Relaxed structures: P-6m2 InSe(0001) on P2/c ZnWO4(010)

5 cells of InSe(0001) on 3 of ZnWO4(010), with [10-10] along [10-1]; the film is strained by +1.9% and −4.0% in the plane and +0.8% along its normal. The learned potential PET-MAD placed the film on the substrate, for up to three pairs of terminations. DFT then relaxed up to 6 Å on each side of the interface, with the rest of the substrate held and the rest of the film rigid, and the same atoms of each slab alone.

The interface (40 In, 96 O, 40 Se, 24 W and 24 Zn atoms), relaxed in r2SCAN+rVV10:
224
Lattice="4.7022 4.9081 0 -9.2808 4.9081 0 0 0 69.12" pbc="T T F"
O -1.179 2.785 7.09
O -8.092 4.588 7.091
O -3.431 4.588 7.091
O 1.23 4.588 7.091
O -5.799 7.693 7.09
O -1.138 7.693 7.09
Zn 0.004 1.235 7.626
Zn -4.615 6.143 7.626
Zn 0.046 6.143 7.626
W -6.967 3.686 8.136
W -2.306 3.686 8.136
W 2.355 3.686 8.136
O -3.348 2.187 8.663
O 1.313 2.186 8.663
O -5.919 5.183 8.663
O -1.258 5.183 8.663
O 3.403 5.183 8.663
O -3.307 7.095 8.663
O -1.295 2.75 9.842
O -7.971 4.616 9.84
O -3.31 4.616 9.84
O 1.351 4.616 9.84
O -5.915 7.658 9.842
O -1.254 7.658 9.842
W -2.321 1.229 10.312
W -6.94 6.137 10.312
W -2.28 6.137 10.312
Zn -4.631 3.682 11.056
Zn 0.03 3.682 11.056
Zn -4.59 8.59 11.056
O -3.515 1.979 11.408
O 1.146 1.979 11.408
O -5.751 5.383 11.41
O -1.09 5.383 11.41
O 3.571 5.383 11.41
O -3.474 6.887 11.408
O -1.109 2.93 12.786
O -8.151 4.432 12.786
O -3.49 4.432 12.786
O 1.171 4.432 12.786
O -5.729 7.838 12.786
O -1.068 7.838 12.786
Zn 0.01 1.227 13.104
Zn -4.609 6.135 13.104
Zn 0.052 6.135 13.104
W -6.961 3.681 13.896
W -2.3 3.681 13.896
W 2.361 3.681 13.896
O -3.327 2.138 14.337
O 1.334 2.138 14.337
O -5.933 5.224 14.337
O -1.272 5.224 14.337
O 3.389 5.224 14.337
O -3.286 7.046 14.337
O -1.293 2.77 15.536
O -7.967 4.592 15.536
O -3.306 4.592 15.536
O 1.355 4.592 15.536
O -5.913 7.678 15.536
O -1.252 7.678 15.536
W -2.32 1.227 15.976
W -6.94 6.135 15.976
W -2.279 6.135 15.976
Zn -4.63 3.681 16.768
Zn 0.031 3.681 16.768
Zn -4.589 8.589 16.768
O -3.51 1.978 17.087
O 1.151 1.978 17.087
O -5.75 5.384 17.087
O -1.089 5.384 17.087
O 3.572 5.384 17.087
O -3.469 6.886 17.087
O -1.109 2.93 18.474
O -8.151 4.432 18.474
O -3.49 4.432 18.474
O 1.171 4.432 18.474
O -5.729 7.838 18.474
O -1.068 7.838 18.474
Zn 0.01 1.227 18.793
Zn -4.609 6.135 18.793
Zn 0.052 6.135 18.793
W -6.961 3.681 19.585
W -2.3 3.681 19.585
W 2.361 3.681 19.585
O -3.327 2.138 20.025
O 1.334 2.138 20.025
O -5.933 5.224 20.025
O -1.272 5.224 20.025
O 3.389 5.224 20.025
O -3.286 7.046 20.025
O -1.293 2.77 21.224
O -7.967 4.592 21.224
O -3.306 4.592 21.224
O 1.355 4.592 21.224
O -5.913 7.678 21.224
O -1.252 7.678 21.224
W -2.32 1.227 21.665
W -6.94 6.135 21.665
W -2.279 6.135 21.665
Zn -4.63 3.681 22.456
Zn 0.031 3.681 22.456
Zn -4.589 8.589 22.456
O -3.51 1.978 22.776
O 1.151 1.978 22.776
O -5.75 5.384 22.776
O -1.089 5.384 22.776
O 3.572 5.384 22.776
O -3.469 6.886 22.776
O -1.108 2.928 24.154
O -8.146 4.435 24.165
O -3.485 4.433 24.155
O 1.178 4.432 24.166
O -5.729 7.835 24.164
O -1.069 7.837 24.165
Zn 0.012 1.229 24.502
Zn -4.605 6.133 24.502
Zn 0.054 6.135 24.5
W -6.959 3.682 25.267
W -2.297 3.68 25.257
W 2.365 3.679 25.267
O -3.32 2.151 25.72
O 1.34 2.15 25.728
O -5.931 5.211 25.728
O -1.27 5.209 25.72
O 3.39 5.208 25.727
O -3.279 7.061 25.727
O -1.264 2.728 26.89
O -7.979 4.622 26.915
O -3.324 4.631 26.891
O 1.337 4.628 26.918
O -5.891 7.646 26.915
O -1.223 7.639 26.917
W -2.313 1.226 27.41
W -6.935 6.134 27.415
W -2.273 6.132 27.41
Zn -4.618 3.696 27.98
Zn 0.03 3.662 27.98
Zn -4.583 8.587 27.998
O -3.426 2.136 28.464
O 1.211 2.099 28.476
O -1.161 5.223 28.466
O -5.8 5.261 28.475
O 3.519 5.256 28.473
O -3.404 7.01 28.473
Se -0.91 2.247 31.116
Se 2.838 3.199 31.107
Se -7.445 4.159 31.1
Se -3.686 5.106 31.112
Se 0.062 6.14 31.194
In -3.078 2.915 32.444
In 0.654 3.886 32.433
In 4.374 4.895 32.396
In -5.872 5.846 32.373
In -2.157 6.824 32.403
In -3.091 2.918 35.207
In 0.647 3.894 35.206
In 4.378 4.882 35.189
In -5.867 5.857 35.177
In -2.136 6.841 35.191
Se -0.912 2.211 36.481
Se 2.825 3.192 36.481
Se -7.421 4.174 36.481
Se -3.684 5.155 36.481
Se 0.053 6.137 36.481
Se -3.093 2.883 39.616
Se 0.644 3.865 39.616
Se 4.381 4.847 39.616
Se -5.865 5.828 39.616
Se -2.128 6.81 39.616
In 1.233 1.623 40.906
In -5.276 3.586 40.906
In -1.539 4.568 40.906
In 2.198 5.55 40.906
In -4.311 7.513 40.906
In 1.236 1.624 43.695
In -5.273 3.588 43.695
In -1.536 4.569 43.695
In 2.201 5.551 43.695
In -4.308 7.514 43.695
Se -3.091 2.889 44.984
Se 0.646 3.87 44.984
Se 4.383 4.852 44.984
Se -5.863 5.833 44.984
Se -2.126 6.815 44.984
Se -0.914 2.203 48.132
Se 2.823 3.184 48.132
Se -7.422 4.166 48.132
Se -3.685 5.148 48.132
Se 0.052 6.129 48.132
In -3.097 2.909 49.421
In 0.64 3.89 49.421
In 4.377 4.872 49.421
In -5.869 5.853 49.421
In -2.132 6.835 49.421
In -3.094 2.912 52.21
In 0.643 3.894 52.21
In 4.38 4.876 52.21
In -5.866 5.857 52.21
In -2.129 6.839 52.21
Se -0.912 2.211 53.5
Se 2.825 3.192 53.5
Se -7.421 4.174 53.5
Se -3.684 5.155 53.5
Se 0.053 6.137 53.5
Se -3.093 2.883 56.635
Se 0.644 3.865 56.635
Se 4.381 4.847 56.635
Se -5.865 5.828 56.635
Se -2.128 6.81 56.635
In 1.233 1.623 57.925
In -5.276 3.586 57.925
In -1.539 4.568 57.925
In 2.198 5.55 57.925
In -4.311 7.513 57.925
In 1.241 1.615 60.715
In -5.268 3.578 60.715
In -1.531 4.56 60.715
In 2.206 5.541 60.715
In -4.303 7.505 60.715
Se -3.086 2.874 62.005
Se 0.651 3.855 62.005
Se 4.388 4.837 62.005
Se -5.858 5.819 62.005
Se -2.121 6.8 62.005

The strained slab of P-6m2 InSe(0001) alone (40 In and 40 Se atoms), relaxed in r2SCAN+rVV10:
80
Lattice="4.7022 4.9081 0 -9.2808 4.9081 0 0 0 44.8" pbc="T T F"
Se -0.904 2.21 6.952
Se 2.833 3.193 6.954
Se -7.412 4.172 6.953
Se -3.677 5.155 6.954
Se 0.061 6.137 6.953
In -3.085 2.912 8.245
In 0.651 3.894 8.244
In 4.389 4.876 8.244
In -5.858 5.858 8.244
In -2.12 6.838 8.245
In -3.093 2.923 11.035
In 0.644 3.905 11.035
In 4.381 4.886 11.035
In -5.865 5.868 11.035
In -2.127 6.849 11.035
Se -0.909 2.218 12.324
Se 2.828 3.199 12.324
Se -7.418 4.181 12.324
Se -3.681 5.163 12.324
Se 0.056 6.144 12.324
Se -3.091 2.89 15.459
Se 0.646 3.872 15.459
Se 4.383 4.854 15.459
Se -5.862 5.835 15.459
Se -2.125 6.817 15.459
In 1.236 1.63 16.749
In -5.273 3.594 16.749
In -1.536 4.575 16.749
In 2.201 5.557 16.749
In -4.308 7.52 16.749
In 1.238 1.631 19.538
In -5.271 3.595 19.538
In -1.534 4.576 19.538
In 2.203 5.558 19.538
In -4.306 7.521 19.538
Se -3.089 2.896 20.827
Se 0.648 3.877 20.827
Se 4.385 4.859 20.827
Se -5.861 5.84 20.827
Se -2.124 6.822 20.827
Se -0.911 2.21 23.974
Se 2.826 3.191 23.974
Se -7.42 4.173 23.974
Se -3.683 5.155 23.974
Se 0.054 6.136 23.974
In -3.094 2.916 25.264
In 0.643 3.897 25.264
In 4.38 4.879 25.264
In -5.866 5.861 25.264
In -2.129 6.842 25.264
In -3.092 2.919 28.052
In 0.645 3.901 28.052
In 4.382 4.883 28.052
In -5.864 5.864 28.052
In -2.127 6.846 28.052
Se -0.909 2.218 29.343
Se 2.828 3.199 29.343
Se -7.418 4.181 29.343
Se -3.681 5.163 29.343
Se 0.056 6.144 29.343
Se -3.091 2.89 32.478
Se 0.646 3.872 32.478
Se 4.383 4.854 32.478
Se -5.862 5.835 32.478
Se -2.125 6.817 32.478
In 1.236 1.63 33.768
In -5.273 3.594 33.768
In -1.536 4.575 33.768
In 2.201 5.557 33.768
In -4.308 7.52 33.768
In 1.243 1.622 36.558
In -5.266 3.585 36.558
In -1.528 4.567 36.558
In 2.208 5.548 36.558
In -4.3 7.512 36.558
Se -3.083 2.881 37.848
Se 0.654 3.862 37.848
Se 4.391 4.844 37.848
Se -5.855 5.826 37.848
Se -2.118 6.807 37.848
